Relaxed point defects in PbO2 (Pbcn)

Each is one defect in a periodic cell, named by the atoms that it adds and removes. Nearby atoms may have rearranged, and its site needn't be the most stable one. Unless it was free, the lattice is the bulk crystal's, which may come from another functional.

One interstitial Cu atom (CuO48Pb24, net moment 1 μB), relaxed in r2SCAN with the lattice free:
73
Lattice="5.0819 -6.0094 5.5467 5.0412 -6.0116 -5.5118 15.1851 0.0004 0.0559" pbc="T T T"
Pb 10.119 -5.162 -4.122
Pb 5.042 -4.998 -4.108
Pb 15.21 -4.946 -4.095
O 13.991 -6.585 -3.183
O 3.713 -3.61 -3.157
O 8.906 -6.652 -3.129
O 19.091 -6.637 -3.07
O 13.87 -3.605 -3.103
O 21.605 -8.464 -2.269
O 11.494 -8.421 -2.316
O 16.538 -8.429 -2.265
O 6.244 -5.393 -2.32
O 11.28 -5.441 -2.309
O 16.361 -5.428 -2.28
Pb 10.099 -7.092 -1.357
Pb 15.137 -7.04 -1.416
Pb 7.658 -4.06 -1.394
Pb 12.662 -10.067 -1.33
Pb 17.647 -10.083 -1.273
Pb 22.808 -10.105 -1.295
Pb 20.298 -7.066 -1.301
Pb 12.64 -4.064 -1.335
Pb 17.762 -4.098 -1.322
O 14.039 -11.439 -0.397
O 18.905 -8.46 -0.367
O 8.765 -8.432 -0.379
O 8.963 -5.412 -0.397
O 14.048 -5.409 -0.368
O 3.723 -2.449 -0.388
O 8.792 -2.412 -0.41
O 13.844 -2.423 -0.353
O 19.077 -11.413 -0.339
O 24.171 -11.446 -0.305
O 13.793 -8.381 -0.34
O 19.058 -5.485 -0.278
O 11.448 -9.629 0.443
O 11.291 -6.516 0.382
O 6.489 -3.621 0.419
O 11.48 -3.565 0.445
O 6.262 -0.649 0.369
O 21.639 -9.615 0.489
O 6.21 -6.645 0.472
O 16.587 -3.677 0.475
O 1.205 -0.619 0.458
O 11.346 -0.581 0.502
O 16.467 -9.588 0.605
O 16.258 -6.844 0.584
Cu 15.209 -8.244 1.444
Pb 7.607 -7.975 1.416
Pb 12.419 -7.939 1.397
Pb 5.132 -4.93 1.412
Pb 10.121 -4.916 1.41
Pb 15.179 -4.942 1.445
Pb 2.531 -2.02 1.395
Pb 7.614 -1.977 1.392
Pb 18.003 -7.912 1.473
Pb 12.699 -1.977 1.452
O 13.939 -9.582 2.257
O 14.138 -6.843 2.296
O 9.019 -6.635 2.326
O 13.779 -3.675 2.418
O 3.738 -3.609 2.376
O 8.803 -3.568 2.404
O 19.145 -6.521 2.518
O 11.506 -8.455 3.238
O 16.612 -8.372 3.206
O 11.339 -5.466 3.18
O 6.301 -5.424 3.21
O 16.344 -5.412 3.24
O 21.66 -8.437 3.279
Pb 10.104 -7.085 4.149
Pb 20.333 -7.076 4.272
Pb 15.264 -7.032 4.293
